Relaxed structures from a DFT study of Mo(NH)(PF3)4 adsorbed on Mo/N-terminated β-Mo2N(001)

They can include metastable forms and reference structures, such as a clean host or a free molecule. Learned potentials proposed many of the starting structures, and made any amorphous part.

A slab (F12HMo109N55P4), relaxed in rev-vdW-DF2 with the first 108 atoms held:
181
Lattice="12.7318 0 0 0 12.7318 0 0 0 30" pbc="T T F"
Mo 2.132 0 6
Mo 6.376 0 6
Mo 10.62 0 6
Mo 2.132 4.244 6
Mo 6.376 4.244 6
Mo 10.62 4.244 6
Mo 2.132 8.488 6
Mo 6.376 8.488 6
Mo 10.62 8.488 6
N 0.01 0 6.094
N 4.254 0 6.094
N 8.498 0 6.094
N 0.01 4.244 6.094
N 4.254 4.244 6.094
N 8.498 4.244 6.094
N 0.01 8.488 6.094
N 4.254 8.488 6.094
N 8.498 8.488 6.094
Mo 0.01 2.122 6.189
Mo 4.254 2.122 6.189
Mo 8.498 2.122 6.189
Mo 0.01 6.366 6.189
Mo 4.254 6.366 6.189
Mo 8.498 6.366 6.189
Mo 0.01 10.61 6.189
Mo 4.254 10.61 6.189
Mo 8.498 10.61 6.189
Mo 2.132 2.122 7.997
Mo 6.376 2.122 7.997
Mo 10.62 2.122 7.997
Mo 2.132 6.366 7.997
Mo 6.376 6.366 7.997
Mo 10.62 6.366 7.997
Mo 2.132 10.61 7.997
Mo 6.376 10.61 7.997
Mo 10.62 10.61 7.997
N 2.132 0 8.091
N 6.376 0 8.091
N 10.62 0 8.091
N 2.132 4.244 8.091
N 6.376 4.244 8.091
N 10.62 4.244 8.091
N 2.132 8.488 8.091
N 6.376 8.488 8.091
N 10.62 8.488 8.091
Mo 0.01 0 8.185
Mo 4.254 0 8.185
Mo 8.498 0 8.185
Mo 0.01 4.244 8.185
Mo 4.254 4.244 8.185
Mo 8.498 4.244 8.185
Mo 0.01 8.488 8.185
Mo 4.254 8.488 8.185
Mo 8.498 8.488 8.185
Mo 0.01 2.122 9.993
Mo 4.254 2.122 9.993
Mo 8.498 2.122 9.993
Mo 0.01 6.366 9.993
Mo 4.254 6.366 9.993
Mo 8.498 6.366 9.993
Mo 0.01 10.61 9.993
Mo 4.254 10.61 9.993
Mo 8.498 10.61 9.993
N 2.132 2.122 10.088
N 6.376 2.122 10.088
N 10.62 2.122 10.088
N 2.132 6.366 10.088
N 6.376 6.366 10.088
N 10.62 6.366 10.088
N 2.132 10.61 10.088
N 6.376 10.61 10.088
N 10.62 10.61 10.088
Mo 2.132 0 10.182
Mo 6.376 0 10.182
Mo 10.62 0 10.182
Mo 2.132 4.244 10.182
Mo 6.376 4.244 10.182
Mo 10.62 4.244 10.182
Mo 2.132 8.488 10.182
Mo 6.376 8.488 10.182
Mo 10.62 8.488 10.182
Mo 0.01 0 11.99
Mo 4.254 0 11.99
Mo 8.498 0 11.99
Mo 0.01 4.244 11.99
Mo 4.254 4.244 11.99
Mo 8.498 4.244 11.99
Mo 0.01 8.488 11.99
Mo 4.254 8.488 11.99
Mo 8.498 8.488 11.99
N 0.01 2.122 12.084
N 4.254 2.122 12.084
N 8.498 2.122 12.084
N 0.01 6.366 12.084
N 4.254 6.366 12.084
N 8.498 6.366 12.084
N 0.01 10.61 12.084
N 4.254 10.61 12.084
N 8.498 10.61 12.084
Mo 2.132 2.122 12.178
Mo 6.376 2.122 12.178
Mo 10.62 2.122 12.178
Mo 2.132 6.366 12.178
Mo 6.376 6.366 12.178
Mo 10.62 6.366 12.178
Mo 2.132 10.61 12.178
Mo 6.376 10.61 12.178
Mo 10.62 10.61 12.178
N 8.496 0.008 14.032
N 0.007 4.244 14.028
N 8.498 8.495 14.036
Mo 10.604 8.517 14.001
N 0.01 0.007 14.051
Mo 10.615 0.008 14.135
Mo 10.627 4.223 14.105
Mo 2.119 4.263 14.118
N 4.259 4.25 14.055
N 8.498 4.255 14.052
N 4.241 8.49 14.075
N 12.724 8.477 14.065
Mo 2.137 12.725 14.149
N 4.254 12.73 14.058
Mo 6.384 12.714 14.138
Mo 6.379 4.264 14.16
Mo 0.049 6.345 14.246
Mo 8.427 6.377 14.247
Mo 2.082 8.473 14.188
Mo 6.378 8.483 14.158
Mo 0.037 10.613 14.244
Mo 8.434 10.606 14.237
Mo 4.269 2.123 14.256
Mo 8.544 2.113 14.275
Mo 12.728 2.138 14.27
Mo 4.236 6.368 14.267
Mo 4.25 10.615 14.261
Mo 2.183 2.125 15.938
Mo 0.025 0.008 16.039
Mo 6.385 2.113 15.955
Mo 10.613 2.118 15.97
Mo 8.467 4.239 16.045
Mo 10.737 6.346 16.038
Mo 2.157 6.366 15.976
Mo 6.363 6.356 15.965
Mo 2.169 10.638 15.956
Mo 6.392 10.618 15.981
Mo 4.232 0.045 16.055
Mo 0.003 4.215 16.144
Mo 4.272 4.206 16.051
Mo 4.201 8.491 16.06
Mo 8.349 8.498 16.065
N 10.525 8.472 16.07
Mo 0.054 8.593 16.125
Mo 10.727 10.575 16.053
Mo 8.552 12.686 16.068
N 2.148 4.248 16.244
N 10.587 4.197 16.22
N 2.131 0.012 16.337
N 6.387 0.009 16.263
N 10.657 0.023 16.288
N 6.37 4.238 16.333
N 6.261 8.471 16.321
N 2.131 8.503 16.379
N 11.945 9.773 17.64
F 0.027 3.932 18.043
P 11.337 6.624 18.321
Mo 10.077 8.769 18.298
H 12.482 10.383 18.266
F 6.956 10.521 18.27
F 8.67 12.172 18.277
P 8.596 10.491 18.637
F 8.024 5.923 18.656
F 0.134 6.731 18.829
P 8.384 7.411 19.175
F 6.874 7.89 19.316
F 10.877 5.563 19.428
F 8.259 10.851 20.158
P 10.845 9.252 20.466
F 8.55 6.963 20.691
F 11.522 10.673 20.653
F 12.033 8.393 21.041
F 9.939 9.266 21.746

A slab (F12HMo109N55P4), relaxed in rev-vdW-DF2 with the first 108 atoms held:
181
Lattice="12.7318 0 0 0 12.7318 0 0 0 30" pbc="T T F"
Mo 2.132 0 6
Mo 6.376 0 6
Mo 10.62 0 6
Mo 2.132 4.244 6
Mo 6.376 4.244 6
Mo 10.62 4.244 6
Mo 2.132 8.488 6
Mo 6.376 8.488 6
Mo 10.62 8.488 6
N 0.01 0 6.094
N 4.254 0 6.094
N 8.498 0 6.094
N 0.01 4.244 6.094
N 4.254 4.244 6.094
N 8.498 4.244 6.094
N 0.01 8.488 6.094
N 4.254 8.488 6.094
N 8.498 8.488 6.094
Mo 0.01 2.122 6.189
Mo 4.254 2.122 6.189
Mo 8.498 2.122 6.189
Mo 0.01 6.366 6.189
Mo 4.254 6.366 6.189
Mo 8.498 6.366 6.189
Mo 0.01 10.61 6.189
Mo 4.254 10.61 6.189
Mo 8.498 10.61 6.189
Mo 2.132 2.122 7.997
Mo 6.376 2.122 7.997
Mo 10.62 2.122 7.997
Mo 2.132 6.366 7.997
Mo 6.376 6.366 7.997
Mo 10.62 6.366 7.997
Mo 2.132 10.61 7.997
Mo 6.376 10.61 7.997
Mo 10.62 10.61 7.997
N 2.132 0 8.091
N 6.376 0 8.091
N 10.62 0 8.091
N 2.132 4.244 8.091
N 6.376 4.244 8.091
N 10.62 4.244 8.091
N 2.132 8.488 8.091
N 6.376 8.488 8.091
N 10.62 8.488 8.091
Mo 0.01 0 8.185
Mo 4.254 0 8.185
Mo 8.498 0 8.185
Mo 0.01 4.244 8.185
Mo 4.254 4.244 8.185
Mo 8.498 4.244 8.185
Mo 0.01 8.488 8.185
Mo 4.254 8.488 8.185
Mo 8.498 8.488 8.185
Mo 0.01 2.122 9.993
Mo 4.254 2.122 9.993
Mo 8.498 2.122 9.993
Mo 0.01 6.366 9.993
Mo 4.254 6.366 9.993
Mo 8.498 6.366 9.993
Mo 0.01 10.61 9.993
Mo 4.254 10.61 9.993
Mo 8.498 10.61 9.993
N 2.132 2.122 10.088
N 6.376 2.122 10.088
N 10.62 2.122 10.088
N 2.132 6.366 10.088
N 6.376 6.366 10.088
N 10.62 6.366 10.088
N 2.132 10.61 10.088
N 6.376 10.61 10.088
N 10.62 10.61 10.088
Mo 2.132 0 10.182
Mo 6.376 0 10.182
Mo 10.62 0 10.182
Mo 2.132 4.244 10.182
Mo 6.376 4.244 10.182
Mo 10.62 4.244 10.182
Mo 2.132 8.488 10.182
Mo 6.376 8.488 10.182
Mo 10.62 8.488 10.182
Mo 0.01 0 11.99
Mo 4.254 0 11.99
Mo 8.498 0 11.99
Mo 0.01 4.244 11.99
Mo 4.254 4.244 11.99
Mo 8.498 4.244 11.99
Mo 0.01 8.488 11.99
Mo 4.254 8.488 11.99
Mo 8.498 8.488 11.99
N 0.01 2.122 12.084
N 4.254 2.122 12.084
N 8.498 2.122 12.084
N 0.01 6.366 12.084
N 4.254 6.366 12.084
N 8.498 6.366 12.084
N 0.01 10.61 12.084
N 4.254 10.61 12.084
N 8.498 10.61 12.084
Mo 2.132 2.122 12.178
Mo 6.376 2.122 12.178
Mo 10.62 2.122 12.178
Mo 2.132 6.366 12.178
Mo 6.376 6.366 12.178
Mo 10.62 6.366 12.178
Mo 2.132 10.61 12.178
Mo 6.376 10.61 12.178
Mo 10.62 10.61 12.178
Mo 6.393 0.014 13.936
N 8.497 0.006 14.023
N 4.255 8.479 14.035
N 0.009 -0.001 14.062
N 0.013 4.245 14.058
Mo 2.132 4.248 14.149
N 8.498 4.248 14.066
Mo 10.614 4.234 14.145
N 4.261 4.251 14.059
N 0.012 8.494 14.058
Mo 2.145 8.496 14.145
Mo 6.364 8.463 14.134
N 8.496 8.492 14.058
N 4.269 12.724 14.082
Mo 6.379 4.256 14.16
Mo 10.617 8.497 14.155
Mo 2.168 12.723 14.162
Mo 10.593 12.729 14.158
Mo 0.019 2.129 14.253
Mo 4.281 2.127 14.264
Mo 8.527 2.114 14.259
Mo 0.012 6.368 14.253
Mo 4.282 6.375 14.282
Mo 8.454 6.368 14.281
Mo 0.018 10.612 14.26
Mo 4.263 10.595 14.276
Mo 8.529 10.617 14.262
Mo 10.665 10.598 15.942
Mo 0.036 0.033 16.042
Mo 10.641 2.144 15.957
Mo 2.115 2.155 15.951
Mo 4.256 4.264 16.05
Mo 2.112 6.365 15.956
Mo 6.391 6.351 15.997
Mo 10.61 6.353 15.956
Mo 12.714 8.441 16.05
Mo 2.117 10.604 15.977
Mo 6.335 10.65 15.983
N 6.459 12.695 15.97
Mo 8.621 0 16.053
Mo 6.226 2.016 16.06
Mo 8.463 4.212 16.062
Mo 0.006 4.281 16.055
Mo 4.268 8.506 16.086
Mo 8.507 8.5 16.052
Mo 4.194 0.034 16.157
N 2.11 0.029 16.311
N 10.703 0.001 16.326
N 6.36 4.225 16.342
N 10.604 4.243 16.312
N 2.129 4.253 16.321
N 2.123 8.48 16.269
N 6.39 8.465 16.269
N 10.613 8.484 16.334
N 5.116 1.119 17.709
H 4.534 1.792 18.224
F 4.213 8.501 18.338
F 1.954 10.691 18.319
F 8.64 12.613 18.309
F 8.436 10.189 18.624
Mo 5.233 11.777 18.677
P 7.53 11.483 18.918
F 1.981 0.251 19.126
P 2.977 11.735 19.138
P 5.141 9.603 19.295
F 6.361 8.575 19.37
F 8.132 11.645 20.387
F 2.485 11.185 20.541
F 4.435 9.075 20.616
P 5.372 0.174 20.691
F 6.495 1.277 20.892
F 4.154 1.087 21.154
F 5.589 12.144 22.055

A slab (F12HMo109N55P4), relaxed in rev-vdW-DF2 with the first 108 atoms held:
181
Lattice="12.7318 0 0 0 12.7318 0 0 0 30" pbc="T T F"
Mo 2.132 0 6
Mo 6.376 0 6
Mo 10.62 0 6
Mo 2.132 4.244 6
Mo 6.376 4.244 6
Mo 10.62 4.244 6
Mo 2.132 8.488 6
Mo 6.376 8.488 6
Mo 10.62 8.488 6
N 0.01 0 6.094
N 4.254 0 6.094
N 8.498 0 6.094
N 0.01 4.244 6.094
N 4.254 4.244 6.094
N 8.498 4.244 6.094
N 0.01 8.488 6.094
N 4.254 8.488 6.094
N 8.498 8.488 6.094
Mo 0.01 2.122 6.189
Mo 4.254 2.122 6.189
Mo 8.498 2.122 6.189
Mo 0.01 6.366 6.189
Mo 4.254 6.366 6.189
Mo 8.498 6.366 6.189
Mo 0.01 10.61 6.189
Mo 4.254 10.61 6.189
Mo 8.498 10.61 6.189
Mo 2.132 2.122 7.997
Mo 6.376 2.122 7.997
Mo 10.62 2.122 7.997
Mo 2.132 6.366 7.997
Mo 6.376 6.366 7.997
Mo 10.62 6.366 7.997
Mo 2.132 10.61 7.997
Mo 6.376 10.61 7.997
Mo 10.62 10.61 7.997
N 2.132 0 8.091
N 6.376 0 8.091
N 10.62 0 8.091
N 2.132 4.244 8.091
N 6.376 4.244 8.091
N 10.62 4.244 8.091
N 2.132 8.488 8.091
N 6.376 8.488 8.091
N 10.62 8.488 8.091
Mo 0.01 0 8.185
Mo 4.254 0 8.185
Mo 8.498 0 8.185
Mo 0.01 4.244 8.185
Mo 4.254 4.244 8.185
Mo 8.498 4.244 8.185
Mo 0.01 8.488 8.185
Mo 4.254 8.488 8.185
Mo 8.498 8.488 8.185
Mo 0.01 2.122 9.993
Mo 4.254 2.122 9.993
Mo 8.498 2.122 9.993
Mo 0.01 6.366 9.993
Mo 4.254 6.366 9.993
Mo 8.498 6.366 9.993
Mo 0.01 10.61 9.993
Mo 4.254 10.61 9.993
Mo 8.498 10.61 9.993
N 2.132 2.122 10.088
N 6.376 2.122 10.088
N 10.62 2.122 10.088
N 2.132 6.366 10.088
N 6.376 6.366 10.088
N 10.62 6.366 10.088
N 2.132 10.61 10.088
N 6.376 10.61 10.088
N 10.62 10.61 10.088
Mo 2.132 0 10.182
Mo 6.376 0 10.182
Mo 10.62 0 10.182
Mo 2.132 4.244 10.182
Mo 6.376 4.244 10.182
Mo 10.62 4.244 10.182
Mo 2.132 8.488 10.182
Mo 6.376 8.488 10.182
Mo 10.62 8.488 10.182
Mo 0.01 0 11.99
Mo 4.254 0 11.99
Mo 8.498 0 11.99
Mo 0.01 4.244 11.99
Mo 4.254 4.244 11.99
Mo 8.498 4.244 11.99
Mo 0.01 8.488 11.99
Mo 4.254 8.488 11.99
Mo 8.498 8.488 11.99
N 0.01 2.122 12.084
N 4.254 2.122 12.084
N 8.498 2.122 12.084
N 0.01 6.366 12.084
N 4.254 6.366 12.084
N 8.498 6.366 12.084
N 0.01 10.61 12.084
N 4.254 10.61 12.084
N 8.498 10.61 12.084
Mo 2.132 2.122 12.178
Mo 6.376 2.122 12.178
Mo 10.62 2.122 12.178
Mo 2.132 6.366 12.178
Mo 6.376 6.366 12.178
Mo 10.62 6.366 12.178
Mo 2.132 10.61 12.178
Mo 6.376 10.61 12.178
Mo 10.62 10.61 12.178
N 0.002 4.232 14.029
N 4.262 4.232 14.029
N 8.498 4.26 14.009
Mo 6.37 12.722 14.019
Mo 10.627 12.721 14.018
N 0.018 -0.001 14.052
N 4.246 -0.001 14.052
N 8.498 0.005 14.057
Mo 2.132 4.225 14.081
Mo 6.386 4.263 14.107
Mo 10.61 4.263 14.105
N 0.009 8.477 14.062
N 4.254 8.477 14.062
N 8.498 8.489 14.057
Mo 2.132 0.002 14.176
Mo 8.498 2.087 14.233
Mo 2.132 8.494 14.155
Mo 6.373 8.48 14.159
Mo 10.623 8.479 14.16
Mo 0.089 2.147 14.252
Mo 4.175 2.147 14.252
Mo 4.285 6.349 14.271
Mo 12.711 6.349 14.271
Mo 8.498 6.359 14.272
Mo 0.009 10.609 14.255
Mo 4.255 10.609 14.255
Mo 8.498 10.634 14.259
Mo 2.132 6.388 15.914
Mo 6.37 10.611 15.933
Mo 10.626 10.611 15.933
Mo 0.061 0.006 16.049
Mo 4.203 0.006 16.049
Mo 2.132 2.147 15.961
Mo 6.411 6.379 15.959
Mo 10.584 6.378 15.96
Mo 8.498 8.527 16.04
Mo 2.132 10.588 15.965
Mo 6.346 2.108 16.056
Mo 10.65 2.109 16.054
Mo 8.497 4.051 16.063
Mo 0.007 4.314 16.14
Mo 4.258 4.314 16.14
Mo 4.27 8.516 16.052
Mo 12.726 8.516 16.053
N 6.344 12.681 16.104
N 10.652 12.681 16.103
N 2.132 4.249 16.184
N 6.388 4.297 16.198
N 10.608 4.296 16.195
Mo 8.498 0.028 16.257
N 2.132 8.483 16.324
N 6.384 8.495 16.338
N 10.612 8.495 16.339
N 2.132 12.731 16.357
F 0.06 4.716 18.003
F 4.204 4.715 18.003
N 8.498 12.73 18.113
Mo 8.5 2.141 18.316
P 6.154 1.89 18.442
P 10.845 1.887 18.441
F 7.304 5.435 18.777
F 9.709 5.437 18.761
F 5.548 0.456 18.916
F 11.454 0.452 18.909
H 8.492 12.043 18.87
P 8.508 4.382 19.008
F 5.244 2.747 19.417
F 11.758 2.742 19.416
P 8.489 1.659 20.622
F 8.521 4.614 20.594
F 8.472 0.125 21.024
F 7.306 2.127 21.545
F 9.678 2.102 21.551

A slab (F12HMo109N55P4), relaxed in rev-vdW-DF2 with the first 108 atoms held:
181
Lattice="12.7318 0 0 0 12.7318 0 0 0 30" pbc="T T F"
Mo 2.132 0 6
Mo 6.376 0 6
Mo 10.62 0 6
Mo 2.132 4.244 6
Mo 6.376 4.244 6
Mo 10.62 4.244 6
Mo 2.132 8.488 6
Mo 6.376 8.488 6
Mo 10.62 8.488 6
N 0.01 0 6.094
N 4.254 0 6.094
N 8.498 0 6.094
N 0.01 4.244 6.094
N 4.254 4.244 6.094
N 8.498 4.244 6.094
N 0.01 8.488 6.094
N 4.254 8.488 6.094
N 8.498 8.488 6.094
Mo 0.01 2.122 6.189
Mo 4.254 2.122 6.189
Mo 8.498 2.122 6.189
Mo 0.01 6.366 6.189
Mo 4.254 6.366 6.189
Mo 8.498 6.366 6.189
Mo 0.01 10.61 6.189
Mo 4.254 10.61 6.189
Mo 8.498 10.61 6.189
Mo 2.132 2.122 7.997
Mo 6.376 2.122 7.997
Mo 10.62 2.122 7.997
Mo 2.132 6.366 7.997
Mo 6.376 6.366 7.997
Mo 10.62 6.366 7.997
Mo 2.132 10.61 7.997
Mo 6.376 10.61 7.997
Mo 10.62 10.61 7.997
N 2.132 0 8.091
N 6.376 0 8.091
N 10.62 0 8.091
N 2.132 4.244 8.091
N 6.376 4.244 8.091
N 10.62 4.244 8.091
N 2.132 8.488 8.091
N 6.376 8.488 8.091
N 10.62 8.488 8.091
Mo 0.01 0 8.185
Mo 4.254 0 8.185
Mo 8.498 0 8.185
Mo 0.01 4.244 8.185
Mo 4.254 4.244 8.185
Mo 8.498 4.244 8.185
Mo 0.01 8.488 8.185
Mo 4.254 8.488 8.185
Mo 8.498 8.488 8.185
Mo 0.01 2.122 9.993
Mo 4.254 2.122 9.993
Mo 8.498 2.122 9.993
Mo 0.01 6.366 9.993
Mo 4.254 6.366 9.993
Mo 8.498 6.366 9.993
Mo 0.01 10.61 9.993
Mo 4.254 10.61 9.993
Mo 8.498 10.61 9.993
N 2.132 2.122 10.088
N 6.376 2.122 10.088
N 10.62 2.122 10.088
N 2.132 6.366 10.088
N 6.376 6.366 10.088
N 10.62 6.366 10.088
N 2.132 10.61 10.088
N 6.376 10.61 10.088
N 10.62 10.61 10.088
Mo 2.132 0 10.182
Mo 6.376 0 10.182
Mo 10.62 0 10.182
Mo 2.132 4.244 10.182
Mo 6.376 4.244 10.182
Mo 10.62 4.244 10.182
Mo 2.132 8.488 10.182
Mo 6.376 8.488 10.182
Mo 10.62 8.488 10.182
Mo 0.01 0 11.99
Mo 4.254 0 11.99
Mo 8.498 0 11.99
Mo 0.01 4.244 11.99
Mo 4.254 4.244 11.99
Mo 8.498 4.244 11.99
Mo 0.01 8.488 11.99
Mo 4.254 8.488 11.99
Mo 8.498 8.488 11.99
N 0.01 2.122 12.084
N 4.254 2.122 12.084
N 8.498 2.122 12.084
N 0.01 6.366 12.084
N 4.254 6.366 12.084
N 8.498 6.366 12.084
N 0.01 10.61 12.084
N 4.254 10.61 12.084
N 8.498 10.61 12.084
Mo 2.132 2.122 12.178
Mo 6.376 2.122 12.178
Mo 10.62 2.122 12.178
Mo 2.132 6.366 12.178
Mo 6.376 6.366 12.178
Mo 10.62 6.366 12.178
Mo 2.132 10.61 12.178
Mo 6.376 10.61 12.178
Mo 10.62 10.61 12.178
N 0.012 0.012 14.041
Mo 10.624 0.002 13.99
N 4.259 4.225 14.04
Mo 6.384 4.263 14.036
N 8.496 4.256 14.002
N 4.253 12.724 14.042
Mo 6.38 12.715 14.02
N 8.502 0.002 14.067
N 0.002 4.241 14.058
Mo 10.585 4.278 14.118
N 0.011 8.493 14.06
N 4.257 8.471 14.063
N 8.498 8.491 14.057
Mo 2.124 0.013 14.165
Mo 4.17 2.139 14.246
Mo 8.508 2.087 14.237
Mo 2.144 4.229 14.157
Mo 2.133 8.487 14.152
Mo 6.374 8.48 14.164
Mo 10.623 8.488 14.155
Mo 0.089 2.102 14.253
Mo 4.275 6.344 14.272
Mo 8.488 6.364 14.266
Mo 12.713 6.368 14.263
Mo 0.017 10.628 14.263
Mo 4.266 10.6 14.259
Mo 8.508 10.638 14.272
Mo 2.098 6.39 15.943
Mo 2.17 10.578 15.949
Mo 6.38 10.602 15.941
Mo 10.6 10.63 15.919
Mo 4.242 0.007 16.035
Mo 2.125 2.129 15.972
Mo 6.337 2.125 16.03
Mo 10.654 2.11 16.042
Mo 12.728 4.242 16.045
Mo 6.425 6.342 15.964
Mo 10.624 6.395 15.966
Mo 8.502 8.515 16.041
Mo 8.521 4.087 16.052
Mo 4.168 4.311 16.145
N 6.346 4.272 16.099
Mo 4.276 8.492 16.053
Mo 12.726 8.485 16.05
Mo 0.095 12.658 16.145
N 6.368 12.671 16.11
N 10.66 12.712 16.078
N 10.62 4.326 16.224
Mo 8.495 0.071 16.298
N 2.066 4.247 16.31
N 2.134 8.485 16.324
N 6.388 8.477 16.334
N 10.614 8.518 16.335
N 2.185 12.726 16.319
F 4.233 4.748 18.003
F 12.71 12.227 18.006
N 8.545 0.16 18.149
Mo 8.39 2.309 18.294
P 6.072 1.911 18.415
P 10.76 2.352 18.439
F 7.006 5.679 18.395
F 5.527 0.444 18.868
P 8.137 4.564 18.885
F 9.356 5.617 18.896
H 8.633 12.234 18.928
F 11.574 3.654 18.951
F 11.48 1.335 19.43
F 5.092 2.705 19.377
F 7.75 4.834 20.417
P 8.486 1.937 20.619
F 8.792 0.456 21.09
F 7.234 2.192 21.536
F 9.557 2.673 21.507
